Relaxed crystal structures

Zn2SiTe4 (Pnma), relaxed in r2SCAN:
{"group": "Pnma", "cell": {"a": 14.164, "b": 8.799, "c": 6.935}, "sites": [["Zn", "8d", 0.168, -0.0047, 0.1461], ["Si", "4c", 0.415, 0.25, 0.1525], ["Te", "4c", 0.0914, 0.25, 0.2837], ["Te", "4c", 0.4142, 0.25, 0.7833], ["Te", "8d", 0.154, 0.5012, 0.7642]]}
